Relaxed structures from a DFT study of a Ga vacancy near the interface of pseudomorphic Al0.5Ga0.5N on GaN(0001)

They can include metastable forms and reference structures, such as a clean host or a free molecule. Learned potentials proposed many of the starting structures, and made any amorphous part.

A periodic cell (Al80Ga239N320, charge +1), relaxed in HSE06:
639
Lattice="12.7344 11.0283 0 -12.7344 11.0283 0 0 0 25.6158" pbc="T T T"
N 0.001 1.839 0.727
N -4.778 4.595 0.682
N -1.591 4.597 0.727
N 1.589 4.594 0.685
N 4.776 4.596 0.73
N -6.37 7.351 0.681
N -3.183 7.354 0.727
N -0.003 7.352 0.685
N 3.184 7.354 0.725
N 6.365 7.352 0.686
N -11.141 10.111 0.726
N -7.962 10.108 0.681
N -4.775 10.111 0.726
N -1.595 10.109 0.684
N 1.592 10.111 0.731
N 4.773 10.109 0.686
N 7.961 10.111 0.729
N 11.14 10.108 0.682
N -9.554 12.865 0.684
N -6.366 12.868 0.727
N -3.187 12.866 0.682
N 0.001 12.868 0.727
N 3.181 12.866 0.683
N 6.369 12.868 0.728
N 9.548 12.866 0.682
N -4.779 15.623 0.683
N -1.591 15.625 0.726
N 1.589 15.622 0.681
N 4.776 15.625 0.726
N -3.182 18.382 0.727
N -0.003 18.38 0.681
N 3.185 18.382 0.725
Ga -3.19 3.674 1.338
Ga 3.177 3.672 1.341
Ga -4.782 6.431 1.337
Ga 1.585 6.43 1.34
Ga -9.547 9.193 1.349
Ga -6.374 9.187 1.336
Ga -0.008 9.189 1.341
Ga 6.363 9.189 1.341
Ga -7.964 11.943 1.338
Ga -1.598 11.946 1.338
Ga 4.77 11.947 1.34
Ga 11.137 11.944 1.337
Ga -3.189 14.702 1.337
Ga 3.178 14.703 1.337
Ga -4.779 17.458 1.34
Ga 1.586 17.459 1.336
Ga 4.779 17.465 1.349
Ga -0.005 20.215 1.336
Ga 0.003 3.678 1.353
Ga -1.59 6.436 1.353
Ga 4.78 6.436 1.354
Ga -3.181 9.194 1.352
Ga 3.188 9.194 1.354
Ga 9.556 9.194 1.352
Ga -11.139 11.949 1.351
Ga -4.771 11.95 1.351
Ga 1.596 11.953 1.353
Ga 7.964 11.952 1.352
Ga -6.361 14.706 1.353
Ga 0.004 14.709 1.35
Ga 6.371 14.709 1.351
Ga -1.586 17.465 1.35
N -3.186 3.675 3.296
N 0.001 3.678 3.305
N 3.181 3.675 3.298
N -4.778 6.433 3.296
N -1.591 6.435 3.305
N 1.589 6.433 3.297
N 4.776 6.435 3.306
N -9.55 9.191 3.303
N -6.37 9.19 3.295
N -3.183 9.192 3.305
N -0.003 9.19 3.298
N 3.184 9.191 3.306
N 6.364 9.19 3.299
N 9.552 9.192 3.305
N -11.142 11.949 3.305
N -7.962 11.946 3.296
N -4.775 11.949 3.304
N -1.595 11.947 3.297
N 1.593 11.949 3.306
N 4.773 11.947 3.298
N 7.96 11.949 3.305
N 11.14 11.947 3.296
N -6.366 14.706 3.306
N -3.187 14.704 3.296
N 0.001 14.706 3.304
N 3.181 14.704 3.296
N 6.368 14.706 3.304
N -4.778 17.461 3.298
N -1.591 17.463 3.304
N 1.589 17.461 3.295
N 4.776 17.463 3.303
N -0.003 20.218 3.296
Ga -0.002 1.837 3.933
Ga -4.776 4.596 3.936
Ga -1.594 4.595 3.934
Ga 1.591 4.596 3.938
Ga 4.774 4.595 3.935
Ga -6.368 7.353 3.935
Ga -3.186 7.352 3.933
Ga -0.001 7.353 3.938
Ga 3.182 7.352 3.936
Ga 6.368 7.353 3.938
Ga -11.144 10.108 3.932
Ga -7.959 10.109 3.936
Ga -4.778 10.109 3.933
Ga -1.593 10.111 3.937
Ga 1.59 10.11 3.935
Ga 4.775 10.111 3.938
Ga 7.958 10.11 3.934
Ga 11.143 10.11 3.936
Ga -9.551 12.866 3.937
Ga -6.369 12.865 3.933
Ga -3.184 12.867 3.936
Ga -0.002 12.867 3.933
Ga 3.184 12.868 3.937
Ga 6.366 12.867 3.933
Ga 9.551 12.867 3.936
Ga -4.775 15.624 3.937
Ga -1.593 15.623 3.933
Ga 1.592 15.625 3.935
Ga 4.773 15.624 3.932
Ga -3.185 18.38 3.933
Ga 0 18.381 3.935
Ga 3.182 18.38 3.932
N -0.001 1.838 5.891
N -4.776 4.596 5.893
N -1.593 4.595 5.892
N 1.591 4.596 5.894
N 4.774 4.595 5.893
N -6.368 7.353 5.892
N -3.185 7.352 5.891
N -0.001 7.352 5.894
N 3.182 7.352 5.893
N 6.366 7.353 5.894
N -11.144 10.109 5.891
N -7.96 10.109 5.892
N -4.777 10.109 5.891
N -1.593 10.11 5.894
N 1.59 10.109 5.893
N 4.774 10.11 5.894
N 7.957 10.109 5.892
N 11.142 10.11 5.893
N -9.552 12.867 5.894
N -6.369 12.866 5.891
N -3.185 12.867 5.893
N -0.001 12.866 5.892
N 3.183 12.867 5.894
N 6.366 12.866 5.892
N 9.55 12.867 5.893
N -4.776 15.624 5.894
N -1.593 15.623 5.891
N 1.591 15.624 5.892
N 4.774 15.623 5.891
N -3.185 18.38 5.891
N -0.001 18.381 5.892
N 3.182 18.38 5.89
Ga -3.185 3.676 6.525
Ga -0.002 3.676 6.525
Ga 3.183 3.676 6.526
Ga -4.777 6.434 6.525
Ga -1.594 6.433 6.525
Ga 1.591 6.433 6.527
Ga 4.774 6.433 6.526
Ga -9.552 9.19 6.524
Ga -6.368 9.19 6.525
Ga -3.186 9.19 6.525
Ga -0.001 9.191 6.526
Ga 3.182 9.19 6.526
Ga 6.367 9.191 6.526
Ga 9.55 9.19 6.525
Ga -11.144 11.946 6.524
Ga -7.96 11.947 6.525
Ga -4.777 11.947 6.525
Ga -1.593 11.948 6.525
Ga 1.59 11.948 6.525
Ga 4.775 11.948 6.526
Ga 7.958 11.948 6.525
Ga 11.142 11.947 6.525
Ga -6.369 14.704 6.525
Ga -3.184 14.705 6.525
Ga -0.001 14.705 6.525
Ga 3.183 14.706 6.525
Ga 6.365 14.705 6.525
Ga -4.776 17.462 6.526
Ga -1.593 17.461 6.525
Ga 1.591 17.462 6.525
Ga 4.774 17.462 6.524
Ga -0.001 20.219 6.525
N -3.185 3.676 8.482
N -0.002 3.676 8.485
N 3.182 3.676 8.484
N -4.777 6.433 8.482
N -1.594 6.433 8.485
N 1.591 6.433 8.485
N 4.774 6.433 8.487
N -9.552 9.19 8.484
N -6.368 9.19 8.482
N -3.186 9.19 8.484
N -0.001 9.191 8.484
N 3.182 9.19 8.487
N 6.366 9.19 8.484
N 9.55 9.19 8.484
N -11.144 11.946 8.484
N -7.96 11.947 8.482
N -4.777 11.947 8.485
N -1.593 11.948 8.482
N 1.59 11.947 8.486
N 4.774 11.948 8.483
N 7.958 11.948 8.485
N 11.141 11.947 8.482
N -6.369 14.704 8.486
N -3.184 14.704 8.482
N -0.002 14.704 8.485
N 3.182 14.705 8.482
N 6.365 14.705 8.485
N -4.776 17.462 8.483
N -1.593 17.461 8.484
N 1.591 17.461 8.482
N 4.774 17.461 8.484
N -0.001 20.218 8.482
Ga -0.002 1.836 9.116
Ga -4.776 4.596 9.114
Ga -1.595 4.594 9.116
Ga 1.591 4.595 9.114
Ga 4.773 4.594 9.117
Ga -6.368 7.353 9.114
Ga -3.187 7.352 9.116
Ga -0.001 7.353 9.114
Ga 3.181 7.352 9.118
Ga 6.367 7.353 9.114
Ga -11.145 10.108 9.116
Ga -7.96 10.109 9.114
Ga -4.779 10.108 9.116
Ga -1.594 10.111 9.113
Ga 1.589 10.109 9.117
Ga 4.775 10.111 9.114
Ga 7.958 10.109 9.115
Ga 11.143 10.11 9.114
Ga -9.551 12.865 9.113
Ga -6.37 12.864 9.116
Ga -3.184 12.867 9.114
Ga -0.003 12.866 9.116
Ga 3.183 12.868 9.113
Ga 6.365 12.867 9.116
Ga 9.551 12.867 9.114
Ga -4.775 15.623 9.113
Ga -1.594 15.623 9.117
Ga 1.592 15.624 9.114
Ga 4.773 15.623 9.117
Ga -3.185 18.38 9.116
Ga 0 18.381 9.114
Ga 3.181 18.38 9.117
N -0.004 1.835 11.077
N -4.775 4.596 11.072
N -1.597 4.593 11.077
N 1.592 4.596 11.074
N 4.772 4.593 11.08
N -6.367 7.353 11.072
N -3.189 7.351 11.077
N 0 7.353 11.074
N 3.18 7.351 11.082
N 6.368 7.353 11.074
N -11.146 10.107 11.077
N -7.959 10.11 11.072
N -4.78 10.108 11.078
N -1.593 10.111 11.071
N 1.588 10.108 11.08
N 4.775 10.111 11.074
N 7.957 10.109 11.076
N 11.144 10.11 11.072
N -9.55 12.865 11.071
N -6.371 12.863 11.077
N -3.183 12.867 11.072
N -0.005 12.865 11.077
N 3.184 12.869 11.071
N 6.364 12.866 11.077
N 9.552 12.868 11.072
N -4.774 15.624 11.071
N -1.596 15.622 11.078
N 1.592 15.625 11.072
N 4.771 15.622 11.078
N -3.186 18.379 11.077
N 0.001 18.381 11.072
N 3.18 18.378 11.077
Ga -3.188 3.674 11.713
Ga -0.002 3.675 11.7
Ga 3.179 3.671 11.707
Ga -4.78 6.432 11.712
Ga -1.594 6.433 11.7
Ga 1.587 6.431 11.71
Ga 4.777 6.434 11.701
Ga -9.55 9.19 11.702
Ga -6.372 9.188 11.713
Ga -3.185 9.191 11.701
Ga -0.007 9.19 11.708
Ga 3.184 9.192 11.701
Ga 6.367 9.191 11.707
Ga 9.553 9.191 11.701
Ga -11.142 11.946 11.701
Ga -7.963 11.944 11.712
Ga -4.775 11.947 11.702
Ga -1.596 11.947 11.712
Ga 4.772 11.95 11.71
Ga 7.96 11.949 11.701
Ga 11.139 11.945 11.712
Ga 1.592 11.952 11.699
Ga -6.364 14.703 11.698
Ga -3.186 14.703 11.713
Ga 0 14.706 11.702
Ga 3.18 14.704 11.713
Ga 6.367 14.706 11.702
Ga -4.776 17.459 11.709
Ga -1.59 17.462 11.701
Ga 1.588 17.46 11.713
Ga 4.775 17.462 11.702
Ga -0.003 20.216 11.713
N -3.215 3.659 13.682
N 0.027 3.692 13.656
N 3.151 3.654 13.677
N -4.808 6.416 13.681
N -1.565 6.45 13.656
N 1.56 6.416 13.688
N 4.805 6.451 13.665
N -9.521 9.207 13.658
N -6.399 9.172 13.682
N -3.156 9.208 13.658
N -0.035 9.175 13.677
N 3.213 9.208 13.665
N 6.34 9.175 13.675
N 9.581 9.208 13.658
N -7.99 11.928 13.682
N -1.624 11.931 13.682
N 4.745 11.934 13.679
N 11.111 11.929 13.681
N -11.114 11.963 13.658
N -4.746 11.964 13.658
N 1.621 11.969 13.656
N 7.989 11.966 13.658
N -6.335 14.72 13.655
N -3.215 14.687 13.682
N 0.029 14.723 13.658
N 3.152 14.687 13.682
N 6.397 14.723 13.658
N -4.803 17.443 13.679
N 1.561 17.444 13.682
N -1.561 17.479 13.658
N 4.804 17.479 13.658
N -0.031 20.2 13.681
Al 6.374 7.356 14.247
Al 4.781 10.115 14.248
Ga 0.001 1.836 14.272
Al -4.778 4.595 14.26
Ga -1.592 4.596 14.272
Al 1.588 4.586 14.251
Ga 4.777 4.585 14.259
Al -6.371 7.351 14.261
Ga -3.186 7.354 14.272
Al -0.01 7.355 14.251
Ga 3.183 7.353 14.262
Ga -11.141 10.108 14.274
Al -7.962 10.107 14.261
Ga -4.776 10.11 14.273
Al -1.598 10.111 14.259
Ga 1.584 10.117 14.26
Ga 7.965 10.113 14.272
Al 11.142 10.108 14.26
Al -9.553 12.86 14.259
Ga -6.365 12.864 14.272
Al -3.187 12.866 14.26
Ga -0.001 12.87 14.273
Al 3.182 12.868 14.26
Ga 6.371 12.871 14.272
Al 9.55 12.866 14.26
Al -4.776 15.622 14.259
Ga -1.59 15.625 14.274
Al 1.59 15.623 14.261
Ga 4.776 15.626 14.274
Ga -3.179 18.382 14.272
Al -0.001 18.379 14.261
Ga 3.185 18.381 14.274
N 1.56 4.569 16.149
N -0.039 7.339 16.149
N 6.342 7.341 16.144
N 4.752 10.094 16.145
N 0.028 1.851 16.233
N -4.808 4.577 16.159
N -1.563 4.613 16.235
N 4.801 4.603 16.219
N -6.402 7.333 16.158
N -3.159 7.37 16.233
N -11.114 10.124 16.234
N -7.993 10.089 16.159
N -4.75 10.126 16.234
N -1.628 10.092 16.159
N 1.611 10.128 16.221
N 7.99 10.128 16.235
N 11.111 10.09 16.158
N -9.584 12.844 16.159
N -3.219 12.849 16.159
N 3.151 12.846 16.16
N 9.52 12.849 16.159
N -6.34 12.881 16.233
N 0.026 12.884 16.234
N 6.398 12.885 16.233
N -4.811 15.607 16.16
N -1.565 15.64 16.234
N 1.559 15.604 16.159
N 4.803 15.64 16.234
N -3.153 18.398 16.233
N -0.032 18.361 16.158
N 3.211 18.396 16.234
N 3.21 7.368 16.26
Al 4.79 6.43 16.735
Al 3.188 9.204 16.737
Ga -3.195 3.671 16.8
Al 0.001 3.673 16.791
Ga 3.173 3.664 16.791
Ga -4.789 6.429 16.799
Al -1.594 6.436 16.791
Ga 1.576 6.425 16.756
Al -9.547 9.191 16.797
Ga -6.379 9.184 16.8
Al -3.184 9.194 16.795
Ga -0.016 9.188 16.791
Ga 6.363 9.189 16.793
Al 9.559 9.194 16.794
Al -11.139 11.946 16.795
Ga -7.968 11.938 16.799
Al -4.771 11.949 16.795
Ga -1.604 11.945 16.799
Ga 4.77 11.948 16.795
Ga 11.133 11.94 16.799
Al 1.594 11.954 16.792
Al 7.966 11.953 16.794
Al -6.362 14.704 16.791
Ga -3.193 14.7 16.8
Al 0.004 14.709 16.795
Ga 3.174 14.701 16.801
Al 6.372 14.71 16.795
Ga -4.779 17.458 16.795
Al -1.584 17.464 16.795
Ga 1.583 17.456 16.801
Al 4.778 17.464 16.797
Ga -0.008 20.211 16.8
N 5.03 6.329 18.616
N 3.221 9.463 18.621
N 0.02 3.675 18.691
N 1.319 6.275 18.684
N -1.582 6.452 18.691
N -9.517 9.208 18.692
N -3.155 9.211 18.692
N 9.588 9.21 18.692
N -11.111 11.962 18.693
N -4.741 11.965 18.692
N 1.619 11.975 18.692
N 7.995 11.971 18.692
N -6.33 14.715 18.691
N 0.032 14.727 18.692
N 6.402 14.731 18.691
N -1.552 17.481 18.691
N 4.807 17.481 18.692
N 3.151 3.645 18.76
N -3.218 3.658 18.762
N -4.815 6.416 18.76
N -6.401 9.171 18.762
N -0.043 9.179 18.761
N 6.346 9.179 18.762
N -7.99 11.924 18.761
N -1.627 11.934 18.761
N 4.754 11.946 18.761
N 11.106 11.923 18.76
N -3.216 14.687 18.762
N 3.151 14.687 18.762
N -4.789 17.445 18.76
N 1.561 17.443 18.762
N -0.031 20.198 18.762
Ga 0.001 1.821 19.334
Al -4.782 4.595 19.331
Ga -1.592 4.596 19.333
Al -6.379 7.349 19.331
Ga -3.199 7.361 19.334
Ga -11.134 10.107 19.332
Al -7.966 10.101 19.331
Ga -4.773 10.114 19.332
Al -1.615 10.117 19.332
Ga 7.987 10.126 19.334
Al 11.14 10.103 19.331
Al -9.556 12.843 19.332
Ga -6.357 12.857 19.333
Al -3.193 12.866 19.331
Ga -0.002 12.883 19.333
Al 3.178 12.869 19.331
Ga 6.388 12.888 19.333
Al 9.547 12.865 19.331
Al -4.778 15.62 19.331
Ga -1.584 15.63 19.332
Al 1.586 15.622 19.331
Ga 4.782 15.631 19.332
Ga -3.156 18.388 19.333
Al -0.001 18.376 19.331
Ga 3.191 18.384 19.332
Al 1.577 4.513 19.353
Ga 4.777 4.544 19.354
Al -0.078 7.381 19.353
Al 6.426 7.383 19.356
Ga 1.548 10.138 19.355
Al 4.831 10.147 19.357
N -4.81 4.577 21.224
N 1.556 4.563 21.23
N -6.405 7.332 21.224
N -0.047 7.339 21.23
N 6.34 7.338 21.231
N -7.995 10.088 21.224
N -1.629 10.091 21.225
N 4.749 10.096 21.232
N 11.108 10.088 21.224
N -9.587 12.845 21.224
N -3.221 12.847 21.224
N 3.148 12.846 21.224
N 9.517 12.847 21.224
N -4.812 15.604 21.224
N 1.556 15.603 21.224
N -0.034 18.36 21.224
N 0.029 1.851 21.294
N -1.561 4.614 21.294
N 4.806 4.603 21.298
N -3.159 7.372 21.294
N -11.112 10.126 21.294
N -4.747 10.127 21.293
N 1.612 10.135 21.299
N 7.991 10.128 21.295
N -6.337 12.88 21.293
N 0.026 12.888 21.293
N 6.401 12.888 21.294
N -1.563 15.643 21.293
N 4.805 15.641 21.293
N -3.15 18.4 21.294
N 3.213 18.398 21.293
N 3.209 7.37 21.519
Ga -3.197 3.67 21.865
Al -0.006 3.668 21.872
Ga 3.173 3.659 21.881
Ga -4.792 6.428 21.866
Al -1.603 6.434 21.872
Ga 1.534 6.401 21.87
Al 4.831 6.407 21.881
Al -9.546 9.192 21.866
Ga -6.379 9.184 21.864
Al -3.183 9.195 21.867
Ga -0.021 9.192 21.881
Ga 6.366 9.191 21.882
Al 9.56 9.194 21.868
Al 3.187 9.255 21.882
Al -11.138 11.945 21.867
Ga -7.969 11.936 21.866
Al -4.77 11.948 21.866
Ga -1.606 11.945 21.866
Ga 11.13 11.938 21.866
Al 1.591 11.967 21.87
Ga 4.769 11.961 21.871
Al 7.967 11.954 21.868
Al -6.353 14.697 21.87
Ga -3.192 14.698 21.865
Al 0.004 14.712 21.866
Ga 3.173 14.704 21.864
Al 6.373 14.713 21.867
Ga -4.769 17.452 21.871
Al -1.582 17.465 21.867
Ga 1.582 17.456 21.864
Al 4.779 17.465 21.865
Ga -0.009 20.211 21.865
N -3.218 3.657 23.822
N 0.033 3.695 23.762
N 3.149 3.655 23.829
N -4.811 6.414 23.822
N 1.551 6.411 23.826
N -1.559 6.454 23.762
N 4.816 6.45 23.768
N -9.516 9.211 23.759
N -6.402 9.171 23.822
N -3.149 9.211 23.761
N -0.036 9.172 23.829
N 3.218 9.22 23.769
N 6.334 9.173 23.83
N 9.586 9.211 23.761
N -7.993 11.928 23.823
N -1.627 11.929 23.822
N 4.742 11.93 23.824
N 11.108 11.927 23.823
N -11.108 11.967 23.761
N -4.741 11.968 23.76
N 1.626 11.97 23.762
N 7.994 11.969 23.761
N -6.332 14.724 23.761
N -3.219 14.686 23.821
N 0.034 14.726 23.76
N 3.149 14.685 23.821
N 6.402 14.726 23.76
N -4.808 17.443 23.824
N 1.557 17.442 23.821
N -1.557 17.482 23.76
N 4.81 17.482 23.759
N -0.034 20.199 23.822
Ga 0.004 1.838 24.394
Al -4.78 4.594 24.401
Ga -1.589 4.598 24.395
Al 1.585 4.587 24.408
Ga 4.782 4.59 24.402
Al -6.373 7.35 24.4
Ga -3.183 7.357 24.394
Al -0.012 7.352 24.408
Ga 3.187 7.356 24.395
Al 6.371 7.354 24.409
Ga -11.137 10.111 24.392
Al -7.964 10.106 24.4
Ga -4.772 10.113 24.392
Al -1.601 10.11 24.404
Ga 1.589 10.12 24.402
Al 4.777 10.114 24.41
Ga 7.969 10.116 24.397
Al 11.14 10.107 24.401
Al -9.555 12.859 24.404
Ga -6.362 12.866 24.394
Al -3.189 12.865 24.401
Ga 0.002 12.874 24.394
Al 3.179 12.868 24.403
Ga 6.375 12.874 24.395
Al 9.547 12.865 24.401
Al -4.778 15.621 24.403
Ga -1.587 15.628 24.392
Al 1.587 15.623 24.399
Ga 4.78 15.628 24.391
Ga -3.175 18.385 24.395
Al -0.003 18.379 24.4
Ga 3.188 18.384 24.391
